Relaxed structures from a DFT study of the gas-phase oxidative addition Ru(acac)2(CO) + H2 → RuH2(acac)2(CO); acac: acetylacetonate

They can include metastable forms and fragments. Learned potentials proposed many of the starting structures.

A free molecule (11 C, 14 H, 5 O and 1 Ru atoms, singlet), relaxed in ωB97X-D3(BJ):
31
pbc="F F F"
Ru 0.009 0.007 -0.006
C 2.921 -2.846 1.374
H 3.725 -2.118 1.561
H 3.346 -3.755 0.93
H 2.47 -3.089 2.348
C 1.875 -2.204 0.495
O 1.346 -1.156 0.987
C 1.558 -2.793 -0.743
H 2.115 -3.689 -1.018
C 0.527 -2.395 -1.614
C 0.23 -3.227 -2.838
H -0.821 -3.551 -2.804
H 0.882 -4.106 -2.92
H 0.347 -2.598 -3.734
O -0.227 -1.379 -1.473
C -0.497 3.018 3.028
H -0.705 2.36 3.885
H -1.127 3.915 3.093
H 0.563 3.308 3.09
C -0.718 2.245 1.75
O -0.019 1.186 1.648
C -1.653 2.718 0.81
H -2.163 3.652 1.052
C -2.065 2.055 -0.36
C -3.186 2.639 -1.187
H -3.588 3.566 -0.758
H -3.992 1.894 -1.274
H -2.814 2.836 -2.204
O -1.591 0.964 -0.814
C 1.228 0.961 -0.872
O 2.021 1.581 -1.434

A free molecule (11 C, 16 H, 5 O and 1 Ru atoms, singlet), relaxed in ωB97X-D3(BJ):
33
pbc="F F F"
Ru 0.77 0.356 -1.184
C -2.637 2.975 -1.541
H -2.268 3.767 -0.872
H -2.461 3.31 -2.574
H -3.713 2.832 -1.377
C -1.839 1.717 -1.286
O -0.602 1.828 -1.548
C -2.505 0.575 -0.799
H -3.58 0.666 -0.646
C -1.926 -0.668 -0.492
C -2.807 -1.786 0.013
H -2.431 -2.119 0.993
H -2.726 -2.642 -0.675
H -3.859 -1.488 0.105
O -0.696 -0.974 -0.592
C 0.763 0.842 3.127
H 1.098 1.889 3.177
H -0.331 0.844 3.249
H 1.223 0.27 3.943
C 1.099 0.285 1.763
O 0.564 0.913 0.795
C 1.939 -0.836 1.669
H 2.305 -1.255 2.606
C 2.36 -1.476 0.486
C 3.256 -2.688 0.591
H 4.151 -2.531 -0.029
H 2.721 -3.558 0.18
H 3.556 -2.903 1.625
O 2.068 -1.151 -0.705
C 1.73 0.799 -2.658
O 2.339 1.079 -3.593
H 1.936 1.446 -1.144
H 0.505 -0.319 -2.606

An intermediate (11 C, 16 H, 5 O and 1 Ru atoms, singlet), relaxed in ωB97X-D3(BJ):
33
pbc="F F F"
Ru -0.793 0.114 -1.245
C 2.758 -1.921 -2.628
H 2.383 -2.266 -3.604
H 3.389 -2.7 -2.181
H 3.362 -1.019 -2.808
C 1.584 -1.553 -1.75
O 0.814 -0.677 -2.251
C 1.442 -2.185 -0.5
H 2.2 -2.921 -0.233
C 0.423 -1.956 0.44
C 0.428 -2.727 1.739
H 0.435 -2.013 2.577
H 1.289 -3.403 1.824
H -0.504 -3.309 1.814
O -0.547 -1.143 0.323
C 1.613 2.658 1.324
H 2.364 1.89 1.564
H 1.383 3.241 2.225
H 2.057 3.32 0.564
C 0.395 1.983 0.737
O 0.622 1.293 -0.303
C -0.854 2.163 1.36
H -0.872 2.783 2.257
C -2.087 1.64 0.929
C -3.334 1.96 1.722
H -3.137 2.634 2.565
H -3.762 1.018 2.099
H -4.081 2.414 1.053
O -2.296 0.909 -0.089
C -1.995 -1.031 -2.085
O -2.73 -1.751 -2.586
H -0.656 1.104 -2.647
H -1.292 1.45 -2.207

An intermediate (11 C, 16 H, 5 O and 1 Ru atoms, singlet), relaxed in ωB97X-D3(BJ):
33
pbc="F F F"
Ru 0.007 0.006 -0.007
C 3.167 -2.695 1.161
H 3.977 -1.949 1.189
H 3.546 -3.629 0.728
H 2.852 -2.872 2.201
C 2.003 -2.123 0.384
O 1.513 -1.061 0.881
C 1.565 -2.786 -0.778
H 2.11 -3.687 -1.061
C 0.458 -2.442 -1.58
C 0.092 -3.33 -2.746
H -0.951 -3.661 -2.633
H 0.748 -4.207 -2.832
H 0.148 -2.74 -3.674
O -0.304 -1.437 -1.427
C -0.137 3.294 2.788
H -0.229 2.712 3.718
H -0.767 4.19 2.851
H 0.918 3.594 2.695
C -0.498 2.41 1.616
O 0.185 1.342 1.535
C -1.527 2.816 0.744
H -2.005 3.771 0.965
C -2.044 2.091 -0.348
C -3.214 2.658 -1.119
H -3.568 3.612 -0.708
H -4.036 1.926 -1.112
H -2.913 2.8 -2.168
O -1.632 0.966 -0.772
C 1.16 0.932 -1.065
O 1.887 1.518 -1.732
H -1.017 -0.962 1.455
H -1.496 -1.055 0.852
